Relaxed structures from a DFT study of the Al vacancy at the antiphase boundary on (112) in NiAl (Pm-3m)

They can include metastable forms and reference structures, such as a clean host or a free molecule. Learned potentials proposed many of the starting structures, and made any amorphous part.

A guest at one site (Al83Ni84), relaxed in r2SCAN:
167
Lattice="8.1003 0 0 0 9.9208 0 -2.0251 -2.4997 24.6949" pbc="T T T"
Al 2.025 0.852 0.52
Al 6.076 0.851 0.519
Ni 2.025 3.333 0.519
Ni 6.075 3.333 0.523
Al 2.025 5.813 0.512
Al 6.075 5.812 0.514
Ni 2.025 8.293 0.52
Ni 6.075 8.292 0.52
Ni 0 1.685 1.698
Ni 4.05 1.687 1.694
Al 0.001 4.165 1.69
Al 4.05 4.167 1.688
Ni 0.001 6.646 1.686
Ni 4.05 6.649 1.686
Al 0 9.128 1.695
Al 4.05 9.13 1.694
Ni 2.025 0.045 2.876
Ni 6.076 0.044 2.876
Al 2.025 2.521 2.869
Al 6.075 2.52 2.87
Ni 2.025 5.004 2.859
Ni 6.075 5.004 2.859
Al 2.025 7.487 2.864
Al 6.076 7.486 2.864
Ni 0 3.354 4.036
Ni 4.05 3.359 4.031
Al 0 5.842 4.034
Al 4.05 5.845 4.034
Ni 0 8.318 4.044
Ni 4.05 8.323 4.04
Al 0 0.878 4.055
Al 4.05 0.881 4.054
Ni 2.024 1.723 5.228
Ni 6.077 1.724 5.228
Al 2.026 4.206 5.2
Al 6.074 4.206 5.2
Ni 2.023 6.686 5.205
Ni 6.078 6.686 5.205
Al 2.026 9.169 5.224
Al 6.074 9.168 5.224
Ni 0 0.083 6.428
Ni 4.05 0.093 6.43
Al 0 2.55 6.4
Al 4.05 2.559 6.393
Ni 0 5.046 6.379
Ni 4.05 5.057 6.381
Al 0 7.524 6.402
Al 4.05 7.531 6.395
Ni 2.02 3.41 7.522
Ni 6.08 3.41 7.522
Al 2.025 5.89 7.546
Al 6.075 5.89 7.546
Al 2.021 0.916 7.595
Al 6.079 0.916 7.595
Ni 2.019 8.371 7.56
Ni 6.081 8.371 7.561
Al 0 4.187 8.716
Al 4.05 4.2 8.706
Ni 4.05 6.711 8.75
Al 0 -0.734 8.814
Al 4.049 -0.74 8.783
Ni 0 1.722 8.767
Ni 4.05 1.723 8.77
Ni 0 6.687 8.762
Al 2.028 2.663 9.849
Al 6.074 2.662 9.85
Ni 2.022 5.114 9.834
Ni 6.076 5.113 9.834
Al 2.01 7.629 9.888
Al 6.09 7.627 9.888
Ni 1.962 0.192 9.96
Ni 6.134 0.19 9.958
Al -0.001 5.643 11.001
Al 4.05 5.669 10.98
Al 4.05 0.735 11.067
Ni 0.001 3.137 11.094
Ni 4.051 3.228 11.065
Ni 4.051 8.105 11.091
Ni -0.001 8.154 11.148
Al 1.828 1.646 12.246
Al 6.273 1.645 12.245
Ni 2.122 -0.812 12.309
Ni 5.979 -0.811 12.31
Ni 2.003 4.207 12.251
Ni 6.099 4.205 12.25
Al 2.02 6.674 12.38
Al 6.08 6.674 12.38
Al 0 -0.153 13.32
Ni 4.051 2.284 13.385
Al 0 4.823 13.526
Al 4.051 4.779 13.483
Ni 0 7.318 13.538
Ni 4.05 7.325 13.52
Al 4.05 -0.149 13.567
Ni 0 2.406 13.588
Ni 1.988 0.759 14.581
Ni 6.113 0.758 14.58
Al 2.054 3.231 14.609
Al 6.046 3.231 14.609
Ni 2.046 5.709 14.629
Ni 6.055 5.709 14.629
Al 2.022 8.208 14.659
Al 6.078 8.207 14.66
Ni 0 -0.901 15.787
Al 0 1.56 15.829
Al 4.05 1.569 15.776
Ni 0 4.026 15.833
Ni 4.05 4.044 15.831
Al 0 6.527 15.825
Al 4.05 6.527 15.83
Ni 4.05 -0.925 15.87
Al 2.018 -0.07 16.977
Al 6.082 -0.07 16.977
Ni 2.036 2.399 16.972
Ni 6.064 2.398 16.971
Al 2.026 4.883 16.987
Al 6.074 4.883 16.988
Ni 2.024 7.359 16.996
Ni 6.076 7.359 16.998
Ni 4.05 0.765 18.141
Al 0 -1.713 18.155
Al 4.05 -1.718 18.182
Ni 0 0.763 18.166
Al 0 3.239 18.167
Al 4.05 3.242 18.165
Ni -0.001 5.719 18.155
Ni 4.05 5.723 18.177
Ni 2.019 -0.869 19.343
Ni 6.08 -0.869 19.342
Al 2.027 1.607 19.332
Al 6.073 1.607 19.332
Ni 2.025 4.091 19.345
Ni 6.075 4.092 19.347
Al 2.022 6.567 19.342
Al 6.078 6.567 19.343
Al 0 -0.034 20.515
Al 4.05 -0.035 20.508
Ni 0 2.445 20.511
Ni 4.05 2.444 20.51
Al 0 4.926 20.513
Al 4.05 4.924 20.519
Ni 0 7.409 20.515
Ni 4.05 7.403 20.517
Al 2.025 -1.678 21.69
Al 6.075 -1.678 21.69
Ni 2.026 0.801 21.686
Ni 6.074 0.801 21.687
Al 2.025 3.281 21.688
Al 6.075 3.28 21.688
Ni 2.023 5.763 21.692
Ni 6.077 5.762 21.692
Ni 0 -0.842 22.864
Ni 4.051 -0.845 22.859
Al 0 1.637 22.862
Al 4.05 1.635 22.863
Ni 0 4.117 22.858
Ni 4.05 4.115 22.862
Al 0 6.599 22.865
Al 4.05 6.598 22.866
Al 2.026 -0.006 24.038
Al 6.074 -0.007 24.039
Ni 2.025 2.474 24.034
Ni 6.075 2.474 24.036
Al 2.025 4.956 24.037
Al 6.076 4.955 24.037
Ni 2.025 7.436 24.039
Ni 6.076 7.435 24.039

A guest at one site (Al83Ni84), relaxed in r2SCAN:
167
Lattice="8.1003 0 0 0 9.9208 0 -2.0251 -2.4997 24.6949" pbc="T T T"
Al 2.025 0.828 0.515
Al 6.075 0.833 0.512
Ni 2.025 3.308 0.52
Ni 6.075 3.314 0.515
Al 2.025 5.787 0.52
Al 6.075 5.792 0.514
Ni 2.025 8.267 0.52
Ni 6.075 8.274 0.516
Ni 0.001 1.651 1.685
Ni 4.05 1.653 1.684
Al 0.001 4.131 1.689
Al 4.049 4.132 1.688
Ni -0.001 6.609 1.686
Ni 4.051 6.611 1.685
Al 0 9.092 1.686
Al 4.05 9.093 1.686
Ni 2.025 -0.012 2.861
Ni 6.075 0.003 2.854
Al 2.025 2.471 2.862
Al 6.076 2.481 2.856
Ni 2.025 4.949 2.869
Ni 6.075 4.962 2.856
Al 2.025 7.429 2.864
Al 6.075 7.44 2.856
Al 0.001 0.821 4.028
Al 4.049 0.822 4.027
Ni 0.004 3.299 4.03
Ni 4.048 3.3 4.029
Al 0.001 5.78 4.035
Al 4.049 5.78 4.034
Ni 0.002 8.257 4.025
Ni 4.049 8.258 4.024
Ni 2.026 1.638 5.212
Ni 6.075 1.658 5.196
Al 2.025 4.115 5.223
Al 6.075 4.139 5.192
Ni 2.026 6.593 5.217
Ni 6.076 6.623 5.199
Al 2.025 9.082 5.201
Al 6.075 9.098 5.189
Ni 0.001 -0.002 6.373
Ni 4.049 -0.001 6.372
Al 0.006 2.471 6.376
Al 4.045 2.471 6.376
Ni 0.002 4.956 6.383
Ni 4.049 4.957 6.382
Al -0.001 7.428 6.376
Al 4.052 7.429 6.375
Al 6.074 0.839 7.533
Ni 6.076 3.313 7.505
Al 6.075 5.786 7.543
Ni 2.025 8.247 7.523
Ni 6.075 8.29 7.511
Al 2.025 0.822 7.56
Ni 2.026 3.264 7.565
Al 2.025 5.747 7.571
Al 0.008 -0.864 8.71
Al 4.042 -0.863 8.71
Ni 0.009 1.626 8.72
Ni 4.039 1.628 8.721
Al 0.008 4.069 8.722
Al 4.044 4.07 8.722
Ni -0.004 6.582 8.735
Ni 4.054 6.583 8.735
Ni 2.025 0.007 9.828
Ni 6.075 0.017 9.799
Al 6.075 2.527 9.828
Ni 6.076 4.985 9.849
Al 2.025 7.451 9.83
Al 6.075 7.5 9.845
Ni 2.026 4.792 9.851
Al -0.015 0.681 10.976
Al 4.065 0.681 10.975
Al 0.04 5.628 10.99
Al 4.011 5.629 10.99
Ni -0.012 3.173 11.067
Ni 4.062 3.173 11.069
Ni 0.027 8.095 11.104
Ni 4.024 8.095 11.104
Al 2.025 1.986 12.081
Ni 6.075 -0.661 12.262
Ni 2.025 -0.54 12.26
Ni 6.076 4.303 12.296
Ni 2.026 4.415 12.317
Al 6.075 1.823 12.379
Al 6.076 6.765 12.386
Al 2.026 6.872 12.402
Al -0.005 -0.057 13.526
Al 4.055 -0.055 13.525
Ni 0.027 2.448 13.506
Ni 4.024 2.449 13.507
Al -0.009 4.911 13.547
Al 4.059 4.912 13.546
Ni -0.017 7.421 13.573
Ni 4.068 7.422 13.573
Ni 6.075 0.846 14.639
Ni 2.025 0.901 14.554
Al 2.025 3.353 14.64
Ni 2.025 5.838 14.642
Al 6.075 3.328 14.66
Ni 6.075 5.8 14.66
Al 2.025 8.339 14.667
Al 6.075 8.299 14.678
Al 0.008 1.657 15.821
Al 4.042 1.658 15.821
Ni -0.004 -0.827 15.864
Ni 4.055 -0.827 15.862
Ni -0.002 4.129 15.866
Ni 4.053 4.13 15.865
Al -0.001 6.615 15.855
Al 4.051 6.616 15.855
Al 2.025 0.02 16.981
Al 6.075 0.005 17.007
Ni 2.024 2.489 16.991
Ni 6.076 2.473 17
Al 2.025 4.969 17.007
Al 6.075 4.958 17.018
Ni 2.024 7.447 16.997
Ni 6.075 7.432 17.025
Al 0.002 -1.652 18.189
Al 4.048 -1.651 18.188
Ni 0.002 0.827 18.17
Ni 4.047 0.827 18.169
Al 0 3.304 18.187
Al 4.049 3.305 18.186
Ni -0.001 5.788 18.192
Ni 4.05 5.788 18.19
Ni 2.025 -0.815 19.35
Al 2.025 1.66 19.345
Al 6.075 1.654 19.35
Ni 6.075 -0.824 19.359
Ni 2.025 4.145 19.359
Ni 6.075 4.136 19.365
Al 2.025 6.621 19.353
Al 6.075 6.614 19.362
Al 0.001 0.002 20.522
Al 4.049 0.003 20.521
Ni 0 2.478 20.524
Ni 4.05 2.479 20.523
Al 0 4.959 20.531
Al 4.049 4.96 20.53
Ni 0.001 7.441 20.526
Ni 4.049 7.442 20.525
Al 2.025 -1.654 21.694
Al 6.075 -1.658 21.698
Ni 2.024 0.828 21.697
Ni 6.075 0.822 21.697
Al 2.025 3.305 21.697
Al 6.075 3.301 21.7
Ni 2.024 5.786 21.7
Ni 6.075 5.781 21.704
Ni 0.001 -0.837 22.864
Ni 4.05 -0.834 22.862
Al -0.001 1.643 22.87
Al 4.05 1.645 22.868
Ni 0 4.124 22.871
Ni 4.05 4.125 22.867
Al 0 6.605 22.871
Al 4.05 6.607 22.869
Al 2.025 -0.012 24.038
Al 6.076 -0.013 24.039
Ni 2.025 2.469 24.04
Ni 6.075 2.467 24.043
Al 2.025 4.949 24.04
Al 6.075 4.947 24.042
Ni 2.025 7.429 24.037
Ni 6.075 7.427 24.04

A guest at one site (Al83Ni84), relaxed in r2SCAN:
167
Lattice="8.1003 0 0 0 9.9208 0 -2.0251 -2.4997 24.6949" pbc="T T T"
Al 2.025 0.846 0.519
Al 6.076 0.846 0.518
Ni 2.025 3.327 0.516
Ni 6.074 3.328 0.516
Al 2.025 5.809 0.516
Al 6.075 5.809 0.515
Ni 2.024 8.289 0.523
Ni 6.076 8.289 0.523
Ni 0 1.672 1.692
Ni 4.05 1.682 1.684
Al 0 4.156 1.688
Al 4.05 4.163 1.683
Ni 0 6.632 1.687
Ni 4.05 6.643 1.686
Al 0 9.115 1.697
Al 4.05 9.122 1.692
Ni 2.022 0.032 2.867
Ni 6.078 0.033 2.867
Al 2.024 2.51 2.857
Al 6.077 2.51 2.857
Ni 2.023 4.991 2.857
Ni 6.077 4.992 2.856
Al 2.023 7.473 2.863
Al 6.077 7.473 2.863
Al 4.05 0.869 4.029
Ni 0 3.335 4.028
Ni 4.05 3.35 4.015
Al 0 5.824 4.037
Al 4.05 5.832 4.03
Ni 4.05 8.308 4.036
Al 0 0.855 4.053
Ni 0 8.299 4.051
Ni 2.025 1.704 5.2
Ni 6.075 1.704 5.199
Al 2.026 4.185 5.193
Al 6.074 4.184 5.193
Ni 2.022 6.668 5.209
Ni 6.078 6.668 5.209
Al 2.021 9.144 5.206
Al 6.08 9.144 5.206
Ni 0.001 0.034 6.413
Ni 4.051 0.062 6.369
Al 0 2.512 6.376
Al 4.05 2.532 6.367
Ni 0 5.009 6.378
Ni 4.05 5.032 6.371
Al 0 7.497 6.418
Al 4.05 7.5 6.387
Al 2.011 0.872 7.536
Al 6.09 0.872 7.535
Ni 2.024 3.37 7.511
Ni 6.076 3.369 7.511
Al 2.022 5.855 7.539
Al 6.077 5.854 7.539
Ni 2.017 8.33 7.528
Ni 6.081 8.329 7.527
Al 4.05 -0.814 8.699
Ni 0.001 1.659 8.724
Ni 4.051 1.687 8.72
Al 0 4.129 8.705
Al 4.05 4.155 8.7
Ni 0 6.62 8.745
Ni 4.049 6.655 8.745
Ni 2.068 0.1 9.801
Ni 6.034 0.096 9.799
Al 2.026 2.592 9.833
Al 6.076 2.589 9.833
Ni 2.032 5.049 9.81
Ni 6.069 5.046 9.81
Al 1.967 7.601 9.844
Al 6.132 7.598 9.843
Al 0 0.509 10.872
Al 4.052 0.695 10.99
Al 0 5.562 10.985
Al 4.051 5.656 10.988
Ni 0 3.044 11.108
Ni 4.052 3.159 11.09
Ni 4.05 8.115 11.083
Ni -0.001 7.988 11.215
Ni 2.018 -0.7 12.234
Ni 6.082 -0.699 12.233
Ni 2.009 4.259 12.251
Ni 6.093 4.26 12.251
Al 1.975 1.76 12.353
Al 6.126 1.761 12.354
Al 2 6.731 12.372
Al 6.101 6.73 12.373
Al 0 -0.106 13.501
Al 4.05 -0.126 13.508
Ni 4.051 2.373 13.503
Al 4.05 4.833 13.508
Al 0 4.86 13.542
Ni 4.05 7.345 13.52
Ni 0 2.426 13.582
Ni 0 7.362 13.615
Ni 2.027 0.794 14.623
Ni 6.073 0.793 14.623
Ni 2.035 5.754 14.637
Ni 6.066 5.754 14.638
Al 2.036 3.285 14.655
Al 6.064 3.285 14.656
Al 2.031 8.249 14.661
Al 6.069 8.249 14.661
Ni 0 -0.882 15.85
Ni 4.05 -0.873 15.849
Al 0 1.595 15.844
Al 4.05 1.608 15.824
Ni 4.05 4.089 15.849
Al 4.05 6.57 15.834
Ni 0 4.066 15.857
Al 0 6.555 15.863
Al 2.025 -0.037 17.001
Al 6.075 -0.037 17.001
Ni 2.03 2.436 17.004
Ni 6.07 2.436 17.005
Al 2.026 4.922 17.006
Al 6.074 4.922 17.006
Ni 2.03 7.398 17.013
Ni 6.07 7.397 17.012
Al 0 -1.69 18.185
Al 4.05 -1.682 18.185
Ni -0.001 0.786 18.178
Ni 4.05 0.799 18.173
Al 0 3.267 18.187
Al 4.05 3.277 18.183
Ni 0 5.745 18.185
Ni 4.05 5.759 18.182
Ni 2.024 -0.846 19.358
Ni 6.075 -0.846 19.359
Al 2.025 1.631 19.35
Al 6.075 1.63 19.351
Ni 2.025 4.116 19.36
Ni 6.076 4.115 19.36
Al 2.024 6.592 19.354
Al 6.076 6.591 19.355
Al -0.001 -0.018 20.526
Al 4.05 -0.015 20.524
Ni -0.001 2.46 20.526
Ni 4.05 2.466 20.521
Al 0 4.942 20.53
Al 4.05 4.945 20.527
Ni -0.001 7.423 20.529
Ni 4.05 7.425 20.523
Al 2.026 -1.665 21.698
Al 6.075 -1.667 21.7
Ni 2.024 0.815 21.696
Ni 6.075 0.815 21.7
Al 2.025 3.295 21.697
Al 6.075 3.294 21.698
Ni 2.025 5.776 21.699
Ni 6.075 5.775 21.7
Ni 0 -0.836 22.869
Ni 4.05 -0.834 22.867
Al 0 1.645 22.869
Al 4.049 1.646 22.867
Ni 0 4.124 22.869
Ni 4.05 4.125 22.866
Al 0 6.605 22.873
Al 4.05 6.606 22.871
Al 2.025 -0.003 24.038
Al 6.075 -0.006 24.042
Ni 2.025 2.479 24.037
Ni 6.075 2.472 24.038
Al 2.026 4.959 24.041
Al 6.075 4.956 24.042
Ni 2.025 7.439 24.041
Ni 6.075 7.435 24.044

A guest at one site (Al83Ni84), relaxed in r2SCAN:
167
Lattice="8.1003 0 0 0 9.9208 0 -2.0251 -2.4997 24.6949" pbc="T T T"
Al 6.075 0.835 0.509
Ni 2.025 3.297 0.507
Ni 6.076 3.311 0.506
Al 2.025 5.795 0.509
Al 6.075 5.795 0.509
Ni 2.024 8.295 0.514
Ni 6.075 8.281 0.518
Ni 0.018 1.642 1.657
Ni 4.036 1.644 1.658
Al 0.004 4.124 1.669
Al 4.047 4.126 1.668
Ni 0.006 6.61 1.675
Ni 4.046 6.612 1.675
Al 0.018 9.107 1.665
Al 4.032 9.109 1.665
Ni 2.025 0.005 2.815
Ni 6.075 -0.011 2.837
Al 2.026 2.458 2.81
Al 6.077 2.461 2.823
Ni 6.076 4.94 2.842
Ni 2.026 4.953 2.838
Al 2.026 7.443 2.836
Al 6.076 7.432 2.841
Al 0.005 0.819 3.996
Al 4.046 0.82 3.996
Ni 0.005 3.291 3.995
Ni 4.047 3.292 3.994
Al 0 5.779 4.01
Al 4.052 5.779 4.009
Ni 0.004 8.255 4
Ni 4.048 8.256 4
Ni 6.076 1.647 5.168
Ni 2.026 1.657 5.168
Al 2.026 4.133 5.17
Al 6.076 4.127 5.173
Ni 2.026 6.619 5.181
Ni 6.076 6.605 5.185
Al 2.026 9.102 5.155
Al 6.076 9.089 5.171
Ni 0.003 0.003 6.34
Ni 4.048 0.003 6.339
Al 0.001 2.477 6.349
Al 4.051 2.477 6.349
Ni 0.003 4.965 6.353
Ni 4.049 4.966 6.352
Al 0.001 7.439 6.352
Al 4.051 7.439 6.352
Al 2.026 0.836 7.511
Al 6.076 0.83 7.512
Ni 2.026 3.321 7.5
Ni 6.076 3.311 7.501
Al 2.026 5.796 7.517
Al 6.076 5.789 7.519
Ni 2.026 8.282 7.495
Ni 6.076 8.272 7.501
Al 0 -0.853 8.691
Al 4.051 -0.851 8.691
Ni 0 1.637 8.722
Ni 4.051 1.639 8.721
Al 0.001 4.105 8.695
Al 4.051 4.107 8.695
Ni -0.001 6.598 8.726
Ni 4.052 6.6 8.725
Ni 2.026 0.033 9.802
Ni 6.075 0.029 9.807
Al 2.026 2.546 9.832
Al 6.076 2.542 9.832
Ni 2.026 4.995 9.808
Ni 6.075 4.989 9.811
Al 2.025 7.509 9.832
Al 6.076 7.505 9.835
Al 0.001 0.66 10.983
Al 4.049 0.666 10.983
Al 0 5.621 10.986
Al 4.051 5.626 10.986
Ni -0.001 3.13 11.102
Ni 4.052 3.136 11.101
Ni 0 8.09 11.102
Ni 4.051 8.095 11.1
Ni 2.024 -0.65 12.27
Ni 6.076 -0.652 12.272
Ni 2.024 4.309 12.272
Ni 6.076 4.309 12.274
Al 2.023 1.819 12.388
Al 6.077 1.817 12.388
Al 2.024 6.779 12.388
Al 6.077 6.779 12.39
Al -0.001 -0.065 13.541
Al 4.05 -0.066 13.539
Al 0 4.896 13.542
Al 4.049 4.895 13.539
Ni -0.001 2.45 13.57
Ni 4.049 2.447 13.564
Ni 0 7.41 13.569
Ni 4.05 7.409 13.565
Ni 2.025 0.843 14.65
Ni 6.074 0.842 14.652
Al 2.025 3.335 14.679
Al 6.074 3.334 14.679
Ni 2.026 5.804 14.65
Ni 6.074 5.802 14.651
Al 2.025 8.295 14.681
Al 6.075 8.294 14.681
Ni 0 -0.837 15.877
Ni 4.049 -0.834 15.874
Al 0 1.644 15.86
Al 4.049 1.647 15.856
Ni 0 4.121 15.874
Ni 4.049 4.127 15.872
Al 0 6.606 15.859
Al 4.05 6.61 15.857
Al 2.025 -0.001 17.024
Al 6.074 -0.002 17.025
Ni 2.025 2.473 17.023
Ni 6.073 2.472 17.024
Al 2.025 4.962 17.021
Al 6.074 4.961 17.021
Ni 2.025 7.435 17.028
Ni 6.075 7.434 17.029
Al -0.001 -1.659 18.207
Al 4.05 -1.653 18.206
Ni -0.001 0.818 18.2
Ni 4.049 0.828 18.195
Al -0.001 3.301 18.202
Al 4.049 3.308 18.199
Ni -0.001 5.779 18.196
Ni 4.049 5.788 18.195
Ni 2.022 -0.818 19.381
Ni 6.077 -0.818 19.382
Al 2.024 1.657 19.368
Al 6.075 1.656 19.368
Ni 2.022 4.141 19.371
Ni 6.077 4.141 19.371
Al 2.024 6.619 19.371
Al 6.075 6.619 19.372
Al 4.049 0.009 20.541
Ni 0 2.479 20.536
Ni 4.05 2.493 20.53
Al -0.001 4.965 20.543
Al 4.049 4.972 20.54
Ni -0.001 7.44 20.549
Ni 4.049 7.45 20.547
Al -0.001 -0.003 20.558
Al 2.021 -1.648 21.719
Al 6.079 -1.649 21.719
Ni 2.022 0.833 21.711
Ni 6.077 0.833 21.711
Al 2.026 3.313 21.708
Al 6.074 3.312 21.708
Ni 2.02 5.797 21.716
Ni 6.078 5.797 21.717
Ni 0 -0.837 22.901
Ni 4.05 -0.82 22.876
Al 0 1.646 22.879
Al 4.05 1.657 22.874
Ni 0 4.137 22.877
Ni 4.05 4.149 22.872
Al -0.001 6.631 22.904
Al 4.049 6.628 22.891
Al 2.008 -0.018 24.048
Al 6.093 -0.019 24.048
Ni 2.019 2.478 24.038
Ni 6.08 2.477 24.038
Al 2.021 4.965 24.045
Al 6.078 4.963 24.046
Ni 2.009 7.446 24.054
Ni 6.089 7.444 24.053

A guest at one site (Al83Ni84), relaxed in r2SCAN:
167
Lattice="8.1003 0 0 0 9.9208 0 -2.0251 -2.4997 24.6949" pbc="T T T"
Al 2.043 0.843 0.497
Al 6.058 0.844 0.497
Ni 2.042 3.3 0.491
Ni 6.061 3.302 0.492
Al 2.029 5.782 0.5
Al 6.073 5.783 0.499
Ni 2.031 8.269 0.51
Ni 6.071 8.27 0.51
Ni 4.051 1.66 1.642
Al 4.051 4.114 1.642
Ni 0 1.644 1.666
Al 0.001 4.117 1.654
Ni 0.001 6.595 1.671
Ni 4.051 6.607 1.666
Al 0 9.088 1.672
Al 4.051 9.1 1.667
Ni 2.029 -0.007 2.838
Ni 6.073 -0.006 2.838
Al 2.03 2.473 2.826
Al 6.072 2.474 2.825
Ni 2.03 4.95 2.832
Ni 6.072 4.951 2.831
Al 2.025 7.433 2.839
Al 6.077 7.434 2.838
Al 0.001 0.818 4.006
Al 4.05 0.831 3.99
Ni 0.001 3.293 3.991
Ni 4.051 3.303 3.991
Al 0.001 5.776 4.007
Al 4.051 5.783 4.005
Ni 0.001 8.25 4.009
Ni 4.051 8.264 4.004
Ni 2.028 1.654 5.173
Ni 6.073 1.654 5.172
Al 2.026 4.133 5.171
Al 6.076 4.134 5.17
Ni 2.028 6.616 5.184
Ni 6.074 6.617 5.183
Al 2.026 9.096 5.174
Al 6.076 9.096 5.173
Ni 0.001 0.002 6.349
Ni 4.051 0.011 6.345
Al 0 2.478 6.349
Al 4.051 2.483 6.348
Ni 0.001 4.963 6.35
Ni 4.051 4.972 6.35
Al 0.001 7.437 6.356
Al 4.051 7.443 6.354
Al 2.025 0.835 7.515
Al 6.076 0.836 7.514
Ni 2.026 3.315 7.5
Ni 6.076 3.317 7.499
Al 2.025 5.793 7.519
Al 6.076 5.794 7.519
Ni 2.025 8.277 7.504
Ni 6.077 8.279 7.503
Al 0.001 -0.854 8.696
Al 4.051 -0.852 8.694
Ni 0 1.637 8.725
Ni 4.051 1.639 8.722
Al 0 4.105 8.696
Al 4.051 4.107 8.694
Ni 0 6.597 8.727
Ni 4.05 6.6 8.725
Ni 2.025 0.031 9.807
Ni 6.075 0.033 9.805
Al 2.025 2.544 9.834
Al 6.076 2.546 9.834
Ni 2.025 4.99 9.809
Ni 6.076 4.994 9.809
Al 2.025 7.505 9.836
Al 6.076 7.508 9.836
Al 0 0.663 10.986
Al 4.05 0.663 10.985
Al 0.001 5.623 10.987
Al 4.05 5.623 10.986
Ni 0.001 3.132 11.105
Ni 4.049 3.132 11.103
Ni 0.001 8.093 11.105
Ni 4.049 8.093 11.102
Ni 2.026 -0.651 12.274
Ni 6.074 -0.651 12.272
Ni 2.026 4.309 12.275
Ni 6.074 4.309 12.272
Al 2.025 1.818 12.391
Al 6.075 1.819 12.391
Al 2.026 6.779 12.391
Al 6.075 6.779 12.39
Al 0 -0.065 13.543
Al 4.05 -0.063 13.543
Al -0.001 4.894 13.541
Al 4.05 4.897 13.541
Ni 0 2.448 13.572
Ni 4.05 2.451 13.57
Ni -0.001 7.408 13.568
Ni 4.051 7.412 13.568
Ni 2.025 0.842 14.655
Ni 6.075 0.844 14.652
Al 2.025 3.333 14.683
Al 6.075 3.335 14.681
Ni 2.025 5.802 14.652
Ni 6.075 5.805 14.65
Al 2.024 8.295 14.682
Al 6.075 8.297 14.681
Ni -0.001 -0.836 15.877
Ni 4.05 -0.834 15.877
Al -0.001 1.645 15.863
Al 4.05 1.647 15.862
Ni -0.001 4.123 15.874
Ni 4.05 4.125 15.873
Al -0.001 6.608 15.858
Al 4.05 6.609 15.858
Al 2.024 -0.002 17.029
Al 6.075 0.003 17.028
Ni 2.024 2.47 17.032
Ni 6.075 2.479 17.027
Al 2.024 4.959 17.023
Al 6.075 4.965 17.021
Ni 2.024 7.43 17.027
Ni 6.075 7.439 17.027
Al -0.001 -1.653 18.207
Al 4.049 -1.652 18.206
Ni 0.002 0.827 18.205
Ni 4.047 0.828 18.204
Al 0 3.306 18.204
Al 4.049 3.306 18.203
Ni 0.001 5.785 18.194
Ni 4.047 5.786 18.193
Ni 2.024 -0.822 19.386
Ni 6.074 -0.812 19.386
Al 2.025 1.651 19.387
Al 6.075 1.663 19.371
Ni 2.025 4.138 19.373
Ni 6.075 4.152 19.368
Al 2.024 6.619 19.372
Al 6.075 6.626 19.369
Ni 0.002 2.487 20.539
Ni 4.047 2.488 20.538
Al -0.002 4.968 20.539
Al 4.05 4.969 20.538
Ni 0.003 7.451 20.546
Ni 4.046 7.452 20.545
Al 0.004 0.007 20.551
Al 4.045 0.008 20.551
Al 2.024 -1.633 21.735
Al 6.074 -1.636 21.723
Ni 2.025 0.821 21.735
Ni 6.075 0.837 21.711
Al 2.025 3.302 21.71
Al 6.075 3.314 21.705
Ni 2.024 5.795 21.711
Ni 6.074 5.807 21.706
Ni 0.015 -0.821 22.885
Ni 4.034 -0.819 22.885
Al 0.018 1.637 22.88
Al 4.033 1.638 22.88
Ni 0.005 4.132 22.867
Ni 4.045 4.133 22.867
Al 0.003 6.619 22.878
Al 4.046 6.62 22.877
Al 6.075 -0.009 24.036
Ni 2.025 2.453 24.033
Ni 6.076 2.466 24.03
Al 2.025 4.951 24.036
Al 6.075 4.951 24.036
Ni 2.025 7.449 24.039
Ni 6.075 7.436 24.042
